Relaxed crystal structures

Hf3SnC2Sb (R3m), relaxed in r2SCAN:
{"group": "R3m", "cell": {"a": 3.305, "c": 41.793}, "sites": [["Hf", "3a", 0, 0, 0], ["Hf", "3a", 0, 0, 0.3943], ["Hf", "3a", 0, 0, 0.6056], ["Sn", "3a", 0, 0, 0.1226], ["Sb", "3a", 0, 0, 0.8809], ["C", "3a", 0, 0, 0.3002], ["C", "3a", 0, 0, 0.6996]]}

Hf3In2C2 (R-3m), relaxed in r2SCAN:
{"group": "R-3m", "cell": {"a": 3.322, "c": 37.765}, "sites": [["Hf", "3a", 0, 0, 0], ["Hf", "6c", 0, 0, 0.3998], ["In", "6c", 0, 0, 0.1328], ["C", "6c", 0, 0, 0.2965]]}

Hf3In2C2 (P-3m1), relaxed in r2SCAN:
{"group": "P-3m1", "cell": {"a": 3.319, "c": 12.791}, "sites": [["Hf", "1a", 0, 0, 0], ["Hf", "2d", "1/3", "2/3", 0.1973], ["In", "2c", 0, 0, 0.3904], ["C", "2d", "1/3", "2/3", 0.8917]]}

Hf6Pb3C4 (P63/mmc), relaxed in r2SCAN:
{"group": "P6_3/mmc", "cell": {"a": 3.336, "c": 47.72}, "sites": [["Pb", "4f", "1/3", "2/3", 0.0365], ["Hf", "4e", 0, 0, 0.0926], ["C", "4f", "2/3", "1/3", 0.1166], ["Hf", "4f", "1/3", "2/3", 0.1454], ["C", "4e", 0, 0, 0.1745], ["Hf", "4f", "2/3", "1/3", 0.198], ["Pb", "2c", "1/3", "2/3", 0.25]]}

Hf2TiSn2C2 (R-3m), relaxed in r2SCAN:
{"group": "R-3m", "cell": {"a": 3.286, "c": 36.663}, "sites": [["Ti", "3a", 0, 0, 0], ["Hf", "6c", 0, 0, 0.3989], ["Sn", "6c", 0, 0, 0.1315], ["C", "6c", 0, 0, 0.2992]]}

Hf4Ta2Sn3C4 (P63/mmc), relaxed in r2SCAN:
{"group": "P6_3/mmc", "cell": {"a": 3.279, "c": 44.179}, "sites": [["Sn", "4f", "1/3", "2/3", 0.0294], ["Hf", "4e", 0, 0, 0.084], ["C", "4f", "2/3", "1/3", 0.1111], ["Ta", "4f", "1/3", "2/3", 0.1401], ["C", "4e", 0, 0, 0.169], ["Hf", "4f", "2/3", "1/3", 0.1959], ["Sn", "2c", "1/3", "2/3", 0.25]]}

Hf6Sn3C4 (P63/mmc), relaxed in PBEsol:
{"group": "P6_3/mmc", "cell": {"a": 3.301, "c": 44.67}, "sites": [["Sn", "4e", 0, 0, 0.0317], ["Hf", "4f", "2/3", "1/3", 0.0839], ["C", "4f", "1/3", "2/3", 0.1098], ["Hf", "4e", 0, 0, 0.1404], ["C", "4f", "2/3", "1/3", 0.1708], ["Hf", "4f", "1/3", "2/3", 0.1966], ["Sn", "2b", 0, 0, 0.25]]}

Hf6Pb3C4 (P63/mmc), relaxed in PBEsol:
{"group": "P6_3/mmc", "cell": {"a": 3.314, "c": 46.737}, "sites": [["Pb", "4e", 0, 0, 0.0353], ["Hf", "4f", "2/3", "1/3", 0.0906], ["C", "4f", "1/3", "2/3", 0.115], ["Hf", "4e", 0, 0, 0.1441], ["C", "4f", "2/3", "1/3", 0.1734], ["Hf", "4f", "1/3", "2/3", 0.1975], ["Pb", "2b", 0, 0, 0.25]]}

Hf3C2Sb2 (P-3m1), relaxed in PBEsol:
{"group": "P-3m1", "cell": {"a": 3.291, "c": 13.981}, "sites": [["Hf", "1a", 0, 0, 0], ["Hf", "2d", "1/3", "2/3", 0.1813], ["Sb", "2c", 0, 0, 0.3526], ["C", "2d", "1/3", "2/3", 0.9025]]}

Hf6Ta3Sn4C6 (P-3m1), relaxed in r2SCAN:
{"group": "P-3m1", "cell": {"a": 3.279, "c": 32.027}, "sites": [["Ta", "1a", 0, 0, 0], ["C", "2d", "2/3", "1/3", 0.04], ["Hf", "2d", "1/3", "2/3", 0.0769], ["Sn", "2c", 0, 0, 0.1519], ["Hf", "2d", "1/3", "2/3", 0.2271], ["C", "2d", "2/3", "1/3", 0.264], ["Ta", "2c", 0, 0, 0.3039], ["C", "2d", "1/3", "2/3", 0.3439], ["Hf", "2d", "2/3", "1/3", 0.381], ["Sn", "2c", 0, 0, 0.4551]]}

Hf6Ta3Sn4C6 (P-3m1), relaxed in PBEsol:
{"group": "P-3m1", "cell": {"a": 3.254, "c": 31.902}, "sites": [["Ta", "1a", 0, 0, 0], ["C", "2d", "2/3", "1/3", 0.0399], ["Hf", "2d", "1/3", "2/3", 0.0769], ["Sn", "2c", 0, 0, 0.1519], ["Hf", "2d", "1/3", "2/3", 0.2271], ["C", "2d", "2/3", "1/3", 0.2641], ["Ta", "2c", 0, 0, 0.3039], ["C", "2d", "1/3", "2/3", 0.3438], ["Hf", "2d", "2/3", "1/3", 0.381], ["Sn", "2c", 0, 0, 0.4551]]}

Hf6Ta3Sn4C6 (P-3m1), relaxed in LDA:
{"group": "P-3m1", "cell": {"a": 3.231, "c": 31.613}, "sites": [["Ta", "1a", 0, 0, 0], ["C", "2d", "2/3", "1/3", 0.04], ["Hf", "2d", "1/3", "2/3", 0.0771], ["Sn", "2c", 0, 0, 0.152], ["Hf", "2d", "1/3", "2/3", 0.2271], ["C", "2d", "2/3", "1/3", 0.2641], ["Ta", "2c", 0, 0, 0.3041], ["C", "2d", "1/3", "2/3", 0.3442], ["Hf", "2d", "2/3", "1/3", 0.3815], ["Sn", "2c", 0, 0, 0.4552]]}

Hf6Ta3Sn4C6 (P63/mmc), relaxed in r2SCAN:
{"group": "P6_3/mmc", "cell": {"a": 3.279, "c": 63.951}, "sites": [["Ta", "2a", 0, 0, 0], ["C", "4f", "2/3", "1/3", 0.02], ["Hf", "4f", "1/3", "2/3", 0.0385], ["Sn", "4e", 0, 0, 0.076], ["Hf", "4f", "1/3", "2/3", 0.1135], ["C", "4f", "2/3", "1/3", 0.1321], ["Ta", "4e", 0, 0, 0.152], ["C", "4f", "1/3", "2/3", 0.172], ["Hf", "4f", "2/3", "1/3", 0.1907], ["Sn", "4e", 0, 0, 0.2276]]}

Hf6Ta3Sn4C6 (R-3m), relaxed in r2SCAN:
{"group": "R-3m", "cell": {"a": 3.258, "c": 97.03}, "sites": [["Ta", "3a", 0, 0, 0], ["C", "6c", 0, 0, 0.3461], ["Ta", "6c", 0, 0, 0.6928], ["C", "6c", 0, 0, 0.0391], ["Hf", "6c", 0, 0, 0.385], ["Sn", "6c", 0, 0, 0.7432], ["Hf", "6c", 0, 0, 0.4346], ["C", "6c", 0, 0, 0.1143], ["Hf", "6c", 0, 0, 0.794], ["Sn", "6c", 0, 0, 0.4851]]}
